Relaxed structures: R-3c AlF3(01-12) on P2/c InTaO4(010)

1 cell of AlF3(01-12) on 1 of InTaO4(010), with [2-1-10] along [100]; the film is strained by +3.8% and +0.4% in the plane and +0.1% along its normal. The learned potential PET-MAD placed the film on the substrate, for up to three pairs of terminations. DFT then relaxed up to 6 Å on each side of the interface, with the rest of the substrate held and the rest of the film rigid, and the same atoms of each slab alone.

The interface (12 Al, 36 F, 8 In, 32 O and 8 Ta atoms), relaxed in r2SCAN+rVV10:
96
Lattice="4.8373 0 0 0.1197 5.1607 0 0 0 57.6" pbc="T T F"
O 3.59 0.309 7.3
O 1.304 2.278 7.3
In 4.924 3.875 7.837
Ta 2.445 1.293 8.419
O 3.54 2.853 8.938
O 1.474 4.894 8.938
O 3.467 0.305 10.086
O 1.427 2.276 10.085
Ta 2.508 3.87 10.532
In 0.03 1.29 11.338
O 3.744 3.086 11.713
O 1.271 4.654 11.712
O 3.685 0.511 13.067
O 1.212 2.07 13.067
In 0.09 3.87 13.408
Ta 2.449 1.29 14.267
O 3.526 2.906 14.68
O 1.491 4.835 14.68
O 3.466 0.326 15.86
O 1.431 2.255 15.86
Ta 2.508 3.87 16.272
In 0.03 1.29 17.132
O 3.745 3.091 17.473
O 1.272 4.65 17.473
O 3.685 0.511 18.848
O 1.212 2.07 18.848
In 0.09 3.87 19.189
Ta 2.449 1.29 20.049
O 3.526 2.906 20.461
O 1.491 4.835 20.461
O 3.466 0.326 21.641
O 1.431 2.255 21.641
Ta 2.508 3.87 22.054
In 0.03 1.29 22.913
O 3.745 3.091 23.254
O 1.272 4.65 23.254
O 3.696 0.515 24.576
O 1.211 2.079 24.647
In 4.885 3.86 24.995
Ta 2.446 1.243 25.787
O 1.583 4.754 26.134
O 3.63 2.782 26.374
O 3.522 0.184 27.256
O 1.537 2.199 27.494
Ta 2.516 3.88 27.926
In 4.725 1.344 28.449
O 1.07 4.683 28.649
O 3.723 3.039 29.327
F 2.929 0.441 29.721
F 0.648 1.595 30.661
F 0.962 4.172 31.027
Al 4.342 3.062 31.153
Al 2.015 0.429 31.257
F 3.011 1.908 31.622
F 3.39 4.427 31.755
F 1.427 0.465 32.937
F 4.89 2.827 32.896
F 3.036 3.988 34.308
F 3.334 1.398 34.364
Al 4.402 2.858 34.638
Al 1.916 0.291 34.665
F 0.628 4.322 34.926
F 0.921 1.748 35.031
F 2.376 0.19 36.388
F 3.94 2.832 36.389
F 0.525 1.206 37.772
F 0.998 3.791 37.809
Al 1.917 0.117 38.119
Al 4.397 2.697 38.117
F 2.953 1.608 38.411
F 3.426 4.184 38.462
F 4.85 2.566 39.849
F 1.456 0.047 39.85
F 2.999 3.582 41.233
F 3.352 1.007 41.271
Al 4.39 2.493 41.58
Al 2.034 5.073 41.579
F 0.943 1.4 41.923
F 0.589 3.984 41.873
F 3.93 2.424 43.312
F 2.486 4.942 43.31
F 0.516 0.798 44.694
F 0.988 3.383 44.732
Al 2.029 4.867 45.011
Al 4.394 2.284 45.084
F 2.955 1.18 45.351
F 3.402 3.764 45.403
F 1.507 4.837 46.713
F 4.816 2.178 46.851
F 3.132 3.417 48.222
F 3.282 0.711 48.284
Al 2.014 4.765 48.37
Al 4.409 2.176 48.706
F 0.925 0.954 48.937
F 0.781 3.6 48.883
F 3.918 2.188 50.301

The strained slab of R-3c AlF3(01-12) alone (12 Al and 36 F atoms), relaxed in r2SCAN+rVV10:
48
Lattice="4.8373 0 0 0.1197 5.1607 0 0 0 34.56" pbc="T T F"
F 2.419 0.363 6.849
F 0.588 1.622 8.197
F 0.836 4.137 8.26
Al 1.933 0.392 8.437
F 3.066 1.852 8.845
Al 4.445 2.965 8.759
F 3.325 4.309 8.927
F 1.522 0.398 10.278
F 0.11 2.88 10.416
F 3.083 4 11.73
F 3.352 1.424 11.785
Al 1.945 0.293 12.043
Al 4.427 2.87 12.122
F 0.94 1.733 12.447
F 0.664 4.329 12.378
F 2.381 0.195 13.823
F 3.944 2.837 13.824
F 0.53 1.211 15.207
F 1.003 3.797 15.244
Al 1.921 0.122 15.554
Al 4.402 2.702 15.552
F 2.957 1.613 15.846
F 3.431 4.189 15.897
F 1.461 0.052 17.285
F 4.855 2.571 17.284
F 3.357 1.012 18.706
F 3.004 3.587 18.668
Al 4.395 2.498 19.015
Al 2.038 5.078 19.014
F 0.594 3.989 19.308
F 0.948 1.405 19.358
F 3.935 2.429 20.747
F 2.491 4.947 20.745
F 0.521 0.803 22.129
F 0.993 3.388 22.167
Al 2.034 4.872 22.446
Al 4.399 2.289 22.519
F 2.96 1.185 22.786
F 3.406 3.769 22.838
F 1.512 4.843 24.148
F 4.82 2.183 24.286
F 3.287 0.716 25.719
F 3.137 3.423 25.657
Al 2.019 4.77 25.805
Al 4.413 2.181 26.141
F 0.786 3.605 26.318
F 0.929 0.959 26.372
F 3.923 2.193 27.736
